Relaxed structures: amorphous Ge43Si8Te25Se24

A learned potential made each cell by melting and quenching, and DFT then relaxed it at 0 K.

A cell of the glass, with its volume free (43 Ge, 24 Se, 8 Si and 25 Te atoms), relaxed in r2SCAN+rVV10:
100
Lattice="14.168 0 0 0 14.168 0 0 0 14.168" pbc="T T T"
Ge 8.007 4.988 0.166
Ge 5.33 0.391 0.286
Ge 6.195 8.145 0.283
Te 9.249 0.611 0.393
Te 6.84 11.021 0.385
Se 11.647 3.867 0.711
Ge 4.359 4.11 0.938
Se 8.771 7.26 1.116
Ge 13.015 5.897 1.158
Ge 2.432 10.035 1.41
Te 1.204 4.748 1.652
Ge 11.241 13.62 1.782
Ge 1.115 1.994 2.028
Te 6.108 2.383 1.998
Se 11.185 10.014 1.995
Te 3.744 13.592 2.363
Ge 12.893 1.259 2.479
Te 0.626 8.292 2.675
Si 11.166 4.257 2.909
Ge 5.729 7.894 2.919
Te 0.557 12.018 2.949
Ge 5.823 11.846 3.055
Se 8.927 3.95 3.19
Se 11.913 6.394 3.215
Si 13.122 10.122 3.229
Te 4.407 5.534 3.395
Te 4.061 9.814 3.676
Ge 4.474 1.446 4.008
Se 12.261 2.767 4.245
Se 8.313 10.256 4.218
Ge 1.746 5.245 4.29
Ge 13.533 13.87 4.3
Ge 2.424 2.748 4.819
Si 7.198 8.305 4.896
Te 9.559 13.833 4.971
Se 9.181 7.18 5.176
Ge 6.649 0.972 5.289
Si 8.778 4.934 5.251
Te 11.975 10.067 5.504
Se 5.91 12.7 5.59
Ge 1.072 0.765 5.725
Si 8.052 11.957 5.748
Ge 11.85 12.65 5.698
Se 6.726 4.258 5.928
Se 2.779 13.266 5.973
Se 10.492 4.206 6.521
Te 5.896 8.635 6.997
Te 13.152 6.812 7.165
Te 3.404 3.03 7.299
Ge 4.18 5.643 7.353
Se 0.614 10.767 7.502
Ge 0.093 0.705 8.035
Te 6.141 1.209 7.978
Si 2.287 12.271 7.968
Ge 10.657 6.112 8.108
Ge 12.3 13.302 8.123
Te 8.449 11.52 8.207
Ge 7.556 3.689 8.257
Te 10.386 1.069 8.374
Te 13.935 3.349 8.45
Ge 7.46 7.251 8.726
Se 4.193 11.299 8.661
Si 8.18 13.957 8.823
Se 5.812 5.275 9.27
Ge 0.088 7.276 9.441
Ge 1.165 9.48 9.458
Se 1.663 13.865 9.508
Ge 11.713 4.463 9.748
Te 2.531 6.156 9.688
Ge 3.6 9.121 9.681
Te 11.154 9.645 10.141
Ge 12.401 11.955 10.275
Ge 1.553 3.834 10.435
Ge 10.875 2.346 10.777
Te 3.691 2.502 11.051
Te 6.98 8.777 11.12
Si 7.654 14.055 11.118
Ge 13.077 5.931 11.232
Ge 0.292 10.926 11.205
Se 5.587 13.098 11.231
Se 12.836 1.302 11.619
Te 7.014 2.269 11.668
Te 9.082 5.67 11.778
Ge 11.573 13.493 11.986
Ge 3.486 10.016 12.074
Ge 5.761 10.921 12.204
Ge 9.546 10.103 12.305
Se 0.396 4.454 12.391
Se 2.032 11.909 12.538
Ge 9.229 12.974 12.608
Ge 9.404 2.85 12.783
Ge 9.91 7.705 13.223
Ge 12.355 7.177 13.251
Te 13.925 9.321 13.349
Ge 3.501 2.037 13.601
Se 5.656 5.443 13.561
Se 1.266 1.353 13.86
Se 3.414 8.395 13.909
Ge 11.668 10.627 13.9
Se 12.769 12.854 14.018

A cell of the glass, with its volume free (43 Ge, 24 Se, 8 Si and 25 Te atoms), relaxed in r2SCAN+rVV10:
100
Lattice="14.2955 0 0 0 14.2955 0 0 0 14.2955" pbc="T T T"
Ge 11.334 4.902 0.049
Se 14.018 9.805 0.09
Ge 12.35 2.079 0.335
Te 8.641 13.756 0.391
Se 5.062 13.981 0.513
Te 5.795 3.577 0.693
Te 3.11 7.606 0.853
Te 6.723 7.993 0.874
Ge 1.347 11.288 0.894
Ge 6.003 10.603 1.063
Se 11.773 7.667 1.201
Ge 8.416 2.793 1.439
Ge 3.502 10.171 1.501
Se 9.252 5.291 1.639
Se 1.601 0.812 1.729
Te 0.937 4.334 1.82
Ge 9.665 9.139 1.841
Ge 0.112 13.252 1.797
Ge 8.341 11.774 2.113
Si 1.389 6.687 2.422
Ge 13.541 7.708 2.734
Se 10.996 11.155 2.834
Te 11.243 2.006 3.179
Ge 10.52 4.512 3.538
Se 7.963 13.564 3.704
Si 3.358 10.395 3.866
Se 14.027 9.697 4.023
Te 13.082 13.381 4.021
Se 2.891 12.576 4.294
Te 12.773 5.672 4.403
Se 2.145 6.842 4.6
Te 5.763 9.921 4.56
Se 7.021 4.813 4.666
Se 5.454 1.632 4.782
Te 9.354 8.217 5.01
Si 1.793 9.095 5.001
Ge 10.272 10.662 5.072
Ge 10.166 1.855 5.622
Ge 9.127 4.137 5.584
Se 1.501 1.707 5.657
Ge 8.583 12.398 5.664
Si 5.851 3.456 6.094
Ge 0.263 13.955 6.072
Ge 11.523 7.209 6.229
Ge 6.254 11.893 6.222
Ge 5.432 14.221 6.435
Se 4.09 4.829 6.611
Ge 2.045 12.26 6.616
Se 12.17 2.695 6.734
Te 12.323 10.915 6.783
Ge 9.387 14.248 7.034
Ge 13.557 8.486 7.204
Ge 10.063 5.561 7.4
Ge 1.892 9.784 7.387
Ge 13.013 0.682 7.745
Ge 4.362 8.793 7.795
Ge 3.404 14.041 7.775
Si 2.088 1.789 7.859
Ge 7.205 0.715 7.958
Se 7.081 3.104 7.999
Te 0.927 5.582 8.274
Si 2.914 3.947 8.381
Ge 5.705 10.874 8.406
Ge 11.125 13.679 8.655
Te 8.625 7.277 8.758
Te 8.346 10.788 9.221
Se 0.314 1.567 9.309
Ge 11.441 11.301 9.334
Te 10.61 3.905 9.396
Te 12.281 8.178 9.598
Ge 5.665 5.63 9.705
Te 14.121 11.931 9.918
Te 4.388 12.822 9.934
Ge 1.577 7.46 10.058
Ge 6.616 14.256 10.249
Se 3.876 3.976 10.398
Te 4.164 7.928 10.469
Se 10.288 0.222 10.747
Ge 12.774 5.518 10.813
Ge 9.209 5.673 10.777
Ge 8.536 12.873 10.789
Ge 0.003 9.367 10.888
Se 6.733 1.787 11.775
Ge 14.271 13.886 12.036
Te 7.037 5.317 12.097
Se 0.613 6.645 12.32
Se 10.897 6.504 12.385
Te 13.739 3.101 12.505
Te 5.996 10.816 12.621
Se 3.11 1.715 12.706
Ge 7.662 8.461 12.698
Ge 1.551 8.894 12.991
Ge 8.373 11.912 12.969
Se 1.99 12.581 13.14
Te 9.982 2.646 13.385
Ge 1.693 4.421 13.417
Te 10.083 10.032 13.432
Si 5.285 1.633 13.539
Te 12.539 13.563 14.191
Si 2.883 0.094 14.282

A cell of the glass, with its volume free (43 Ge, 24 Se, 8 Si and 25 Te atoms), relaxed in r2SCAN+rVV10:
100
Lattice="14.16 0 0 0 14.16 0 0 0 14.16" pbc="T T T"
Ge 0.638 8.15 0.009
Te 6.468 10.381 0.199
Ge 12.458 12.085 0.198
Te 8.618 13.965 0.226
Te 3.432 5.479 0.324
Ge 9.959 11.746 0.462
Si 13.975 2.039 0.568
Te 12.462 9.453 0.711
Te 9.917 3.539 1.301
Ge 2.285 12.209 1.348
Te 4.09 14.083 1.258
Ge 3.497 8.342 1.358
Ge 10.777 6.221 1.577
Ge 13.729 4.219 1.701
Ge 7.251 3.329 1.907
Ge 14.068 12.773 1.979
Ge 8.369 8.971 2.149
Si 1.708 5.296 2.178
Ge 7.039 5.865 2.297
Se 0.261 0.91 2.545
Te 1.115 7.718 2.703
Se 4.086 3.152 2.924
Se 9.732 11.007 2.861
Ge 5.895 11.589 2.873
Ge 5.237 7.46 3.039
Te 3.365 10.644 3.147
Te 6.983 1.032 3.302
Se 9.093 6.758 3.359
Ge 11.889 9.596 3.378
Se 10.55 0.451 3.651
Ge 10.792 2.832 3.773
Si 3.066 4.839 4.047
Se 6.617 9.294 3.964
Te 13.593 11.545 4.202
Ge 13.185 3.412 4.269
Si 4.888 1.748 4.549
Se 3.122 0.26 4.646
Se 4.445 6.38 5.027
Te 9.083 3.886 5.418
Te 12.695 5.825 5.601
Ge 11.779 13.781 5.621
Se 2.052 3.931 5.877
Se 5.969 12.852 5.92
Ge 7.839 1.567 6.16
Se 5.583 2.663 6.478
Si 3.786 13.225 6.509
Te 9.54 12.296 6.632
Se 1.828 7.727 6.662
Te 12.324 9.28 6.689
Se 2.871 11.164 6.704
Se 12.408 2.072 6.752
Si 0.85 5.672 6.77
Se 7.181 9.397 7.534
Ge 7.098 11.949 7.978
Se 2.962 0.516 8.091
Ge 11.587 5.679 8.117
Ge 0.386 9.043 8.115
Ge 10.634 10.558 8.223
Ge 10.925 3.297 8.253
Ge 8.544 2.655 8.435
Te 13.875 12.878 8.412
Te 7.572 5.212 8.461
Ge 14.084 2.157 8.891
Se 0.872 4.803 8.882
Ge 1.79 11.128 8.883
Ge 5.156 8.436 8.97
Ge 9.6 6.854 9.072
Ge 8.834 9.209 9.332
Ge 5.652 1.479 9.45
Si 12.117 11.642 9.728
Te 4.425 3.877 10.067
Ge 12.997 5.56 10.178
Ge 14.057 7.854 10.161
Ge 2.446 13.447 10.17
Se 12.183 2.744 10.322
Te 5.298 10.66 10.541
Si 6.52 5.069 10.809
Te 8.119 1.711 10.859
Ge 8.119 11.237 10.915
Se 6.254 7.371 11.028
Se 10.927 13.106 11.02
Ge 0.521 0.683 11.144
Te 2.34 7.564 11.098
Se 4.162 0.632 11.423
Te 12.794 9.837 11.381
Te 10.298 6.203 11.559
Ge 1.864 4.993 12.282
Ge 12.852 13.638 12.417
Ge 8.064 3.977 12.479
Ge 4.352 9.043 12.655
Ge 6.997 12.587 12.835
Te 2.555 11.288 13.011
Ge 8.852 9.946 13.09
Ge 4.583 13.115 13.074
Se 1.464 1.864 13.156
Te 13.595 5.732 13.569
Se 11.986 1.256 13.84
Ge 9.334 7.475 13.817
Te 6.076 2.714 13.859
Se 7.093 6.552 14.139

A cell of the glass, with its volume free (43 Ge, 24 Se, 8 Si and 25 Te atoms), relaxed in r2SCAN+rVV10:
100
Lattice="14.1809 0 0 0 14.1809 0 0 0 14.1809" pbc="T T T"
Se 13.099 7.859 0.177
Ge 9.48 10.202 0.182
Te 11.695 11.648 0.196
Se 6.569 8.219 0.339
Se 2.348 6.524 0.445
Ge 8.919 7.714 0.56
Ge 0.067 13.542 0.562
Ge 3.335 10.278 0.733
Ge 2.72 4.06 0.952
Ge 4.23 12.59 1.133
Te 2.556 0.539 1.253
Ge 7.768 3.929 1.573
Te 0.883 10.836 1.613
Se 8.148 11.74 1.558
Ge 8.489 1.415 1.806
Ge 11.362 4.258 1.774
Ge 9.357 5.773 2.14
Ge 14.114 7.692 2.514
Se 4.404 5.42 2.644
Ge 6.074 7.377 2.589
Te 0.571 3.628 2.669
Te 3.96 9.022 3.091
Ge 12.976 5.555 3.181
Te 11.709 8.864 3.293
Se 13.638 0.166 3.358
Si 6.171 4.188 3.416
Ge 5.211 12.701 3.365
Ge 6.854 0.386 3.6
Te 10.054 2.18 3.831
Ge 1.817 0.685 3.893
Te 8.295 9.324 4.142
Ge 5.876 10.494 4.25
Ge 1.121 11.181 4.229
Ge 8.721 6.661 4.408
Se 11.143 12.137 4.369
Te 5.069 2.184 4.475
Ge 3.01 12.778 4.623
Si 13.352 12.547 4.723
Ge 1.705 3.009 5.069
Se 6.848 5.408 5.288
Ge 10.409 0.057 5.412
Ge 12.792 5.878 5.692
Se 1.701 7.106 5.668
Ge 12.587 8.36 5.66
Ge 0.687 9.252 5.748
Te 7.939 13.292 5.69
Se 13.538 2.393 5.89
Te 10.221 5.59 6.371
Ge 5.22 10.581 6.659
Se 13.697 12.862 6.966
Ge 6.411 1.197 7.194
Te 3.704 12.67 7.157
Si 13.453 4.165 7.323
Te 11.012 9.619 7.367
Se 8.675 2.291 7.49
Te 4.528 8.113 7.54
Ge 11.842 0.131 7.56
Se 5.321 3.583 8.165
Ge 1.927 7.332 8.192
Ge 7.691 4.477 8.336
Te 1.031 10.041 8.282
Te 7.252 10.56 8.316
Ge 1.428 1.645 8.545
Te 1.484 4.344 8.45
Ge 10.374 7.198 8.677
Te 10.057 12.899 8.903
Se 11.951 3.621 9.026
Se 12.876 6.946 9.147
Si 12.901 9.206 9.088
Ge 13.122 1.492 9.272
Si 5.687 9.044 9.623
Te 6.389 0.188 9.922
Ge 8.997 1.118 9.857
Si 5.867 2.66 10.202
Se 6.8 7.325 10.557
Se 12.022 10.157 10.934
Se 4.383 10.39 10.886
Se 7.727 3.756 10.982
Se 3.424 5.347 11.017
Te 2.143 1.698 11.316
Ge 12.633 0.21 11.469
Si 4.102 3.281 11.557
Se 1.517 8.35 11.602
Ge 10.682 12.712 11.747
Te 0.615 12.814 11.952
Te 8.171 10.67 12.081
Se 13.729 5.156 12.167
Ge 5.181 6.575 12.289
Te 9.81 6.707 12.463
Ge 3.773 8.762 12.652
Ge 13.678 10.442 12.805
Te 9.212 0.508 12.962
Si 0.713 6.905 13.146
Ge 0.838 3.208 13.261
Ge 6.718 4.724 13.35
Se 5.43 13.587 13.506
Se 5.025 3.009 13.625
Ge 7.627 12.708 13.609
Te 12.787 1.77 13.656
Ge 11.836 5.731 13.893

A cell of the glass, with its volume free (43 Ge, 24 Se, 8 Si and 25 Te atoms), relaxed in r2SCAN+rVV10:
100
Lattice="14.1496 0 0 0 14.1496 0 0 0 14.1496" pbc="T T T"
Se 1.934 9.065 0.037
Te 7.506 10.598 0.065
Si 5.793 8.666 0.175
Te 11.611 10.42 0.405
Ge 3.823 12.207 0.406
Se 14.064 13.36 0.471
Ge 11.422 3.264 0.554
Ge 9.079 6.76 0.663
Si 3.903 9.819 1.036
Se 6.74 6.953 1.418
Te 7.805 3.494 1.809
Ge 0.918 7.355 1.759
Ge 0.768 1.178 2.024
Se 3.98 1.649 2.017
Ge 5.336 13.608 2.022
Ge 9.996 4.854 2.226
Te 9.285 13.13 2.414
Se 3.087 6.75 2.812
Ge 7.647 10.99 2.938
Te 12.441 1.119 3.196
Si 3.672 8.925 3.221
Te 9.614 9.172 3.322
Te 1.766 12.396 3.281
Te 13.092 5.31 3.52
Ge 11.698 12.46 3.51
Ge 9.248 1.453 3.733
Te 13.844 9.076 4.044
Ge 7.907 7.261 4.213
Si 1.963 10.1 4.353
Te 6.739 1.476 4.632
Te 1.758 2.629 4.641
Ge 10.62 5.974 4.729
Ge 13.342 3.039 4.821
Te 5.687 9.029 4.797
Te 5.423 4.91 5.527
Ge 2.559 5.239 5.585
Se 3.971 14.136 5.625
Ge 0.047 6.887 5.718
Se 9.974 3.87 5.827
Si 2.145 12.827 5.752
Se 11.057 12.433 5.88
Ge 9.913 0.366 5.999
Ge 4.313 7.248 6.402
Se 2.55 10.689 6.501
Se 11.936 7.118 6.638
Se 6.571 12.209 6.744
Ge 7.55 0.235 6.785
Ge 9.53 10.05 6.814
Se 0.382 13.722 6.854
Te 8.485 7.534 7.124
Ge 13.054 3.099 7.277
Ge 1.335 2.19 7.509
Ge 3.736 1.065 7.742
Ge 11.306 1.398 7.776
Ge 6.768 4.097 7.79
Se 2.547 4.447 8.062
Ge 9.28 4.739 8.059
Ge 6.109 1.707 8.193
Ge 6.043 7.517 8.199
Si 7.81 11.049 8.303
Te 11.735 10.318 8.397
Te 1.075 8.172 8.488
Ge 12.441 5.168 8.569
Ge 0.752 5.674 9.171
Se 3.56 13.214 9.168
Se 9.856 2.446 9.434
Te 5.906 9.753 9.446
Ge 0.691 13.272 9.413
Se 12.159 13.91 9.377
Se 5.989 5.383 9.743
Ge 12.804 8.29 9.919
Se 8.61 12.509 9.921
Se 1.102 1.628 10.094
Ge 11.816 3.544 10.456
Ge 10.349 10.98 10.523
Te 6.407 1.234 10.748
Ge 4.303 3.666 10.869
Ge 13.01 1.414 10.983
Te 9.493 8.619 11.161
Te 14.113 10.373 11.181
Si 4.434 13.814 11.206
Te 2.107 5.648 11.548
Ge 2.913 8.378 11.795
Ge 12.041 11.571 12.232
Se 4.804 11.826 12.215
Te 8.706 5.509 12.399
Se 5.183 7.565 12.449
Se 3.033 0.915 12.629
Ge 11.159 4.549 12.611
Ge 12.546 13.946 12.814
Te 12.57 6.726 13.042
Ge 1.789 12.66 13.069
Ge 7.673 3.075 13.317
Se 5.117 3.871 13.34
Te 10.407 0.996 13.701
Ge 9.58 8.999 13.782
Ge 0.631 5.566 13.956
Se 6.584 0.395 14.112
Si 4.739 1.687 14.082
Te 14.045 2.955 14.064

A cell of the glass, with its volume free (43 Ge, 24 Se, 8 Si and 25 Te atoms), relaxed in r2SCAN+rVV10:
100
Lattice="14.3216 0 0 0 14.3216 0 0 0 14.3216" pbc="T T T"
Te 8.053 6.203 0.036
Se 6.204 9.844 0.128
Se 1.891 6.821 0.235
Te 7.292 2.123 0.268
Se 9.882 10.795 0.292
Ge 4.009 5.6 0.446
Se 0.333 3.503 0.619
Ge 1.821 12.678 0.815
Ge 2.866 3.325 0.9
Ge 11.752 3.758 0.94
Se 0.865 10.488 0.894
Ge 12.062 13.408 1.125
Se 9.244 3.352 1.521
Se 12.551 7.787 1.594
Te 0.186 14.314 2.195
Te 3.803 11.919 2.389
Ge 5.339 1.433 2.799
Te 9.893 13.844 2.962
Ge 4.086 5.676 3.153
Se 8.552 8.65 3.247
Se 6.526 5.457 3.448
Te 3.27 3.038 3.53
Se 12.172 10.812 3.477
Ge 12.28 3.904 3.571
Se 0.131 5.178 3.557
Ge 9.788 2.187 3.683
Si 12.294 8.546 3.758
Se 1.406 8.637 3.752
Se 5.035 8.816 3.825
Si 4.355 13.826 4.021
Se 10.31 5.329 4.266
Si 6.877 7.518 4.34
Si 10.258 7.589 4.379
Te 7.183 2.324 4.687
Ge 1.573 11.654 4.739
Si 3.171 8.373 5.138
Se 5.985 12.652 5.198
Te 12.824 1.079 5.281
Se 2.454 14.049 5.4
Ge 14.019 8.271 5.521
Ge 10.833 13.7 5.458
Si 0.354 5.951 5.683
Ge 11.85 11.445 5.754
Ge 6.966 0.262 6.242
Te 2.884 6.161 6.363
Se 7.304 7.538 6.629
Si 9.589 7.923 6.589
Te 3.12 10.361 6.694
Se 13.98 11.952 6.782
Ge 12.222 2.633 7.307
Se 1.479 2.878 7.275
Ge 10.442 10.079 7.346
Ge 9.088 13.974 7.268
Se 9.858 3.05 7.424
Ge 3.819 13.366 7.413
Ge 13.936 4.46 7.507
Ge 0.441 9.709 7.661
Te 5.134 1.403 7.769
Se 10.821 6.398 7.832
Ge 8.95 11.791 8.388
Si 0.82 1.457 8.914
Se 1.974 13.846 9.081
Te 12.699 0.855 9.22
Ge 9.715 1.152 9.179
Te 12.186 9.842 9.248
Te 6.497 11.273 9.212
Ge 9.469 4.793 9.416
Ge 13.967 5.384 9.84
Ge 12.15 7.25 9.851
Ge 0.982 11.021 10.098
Te 7.623 7.281 10.181
Ge 5.647 0.081 10.299
Te 7.549 2.047 10.573
Se 3.677 7.853 10.579
Te 10.012 12.583 10.704
Te 11.809 4.065 10.979
Ge 2.017 5.14 11.102
Te 1.144 2.533 11.249
Te 3.406 11.416 11.398
Ge 7.711 11.674 11.546
Ge 3.406 1.002 11.663
Ge 5.509 6.938 11.731
Te 0.452 8.773 11.66
Te 13.813 12.793 12.054
Ge 11.36 7.579 12.285
Te 4.789 4.476 12.378
Ge 8.934 7.62 12.422
Ge 2.064 13.386 12.666
Ge 8.56 0.613 12.757
Ge 2.968 8.956 12.756
Se 6.641 13.322 12.894
Ge 0.515 5.34 13.209
Ge 8.205 9.862 13.156
Ge 12.196 5.45 13.297
Ge 13.693 10.492 13.375
Ge 0.203 1.205 13.945
Te 11.784 1.384 13.881
Ge 5.774 7.49 14.142
Ge 11.669 9.261 14.133
Te 4.121 1.135 14.286
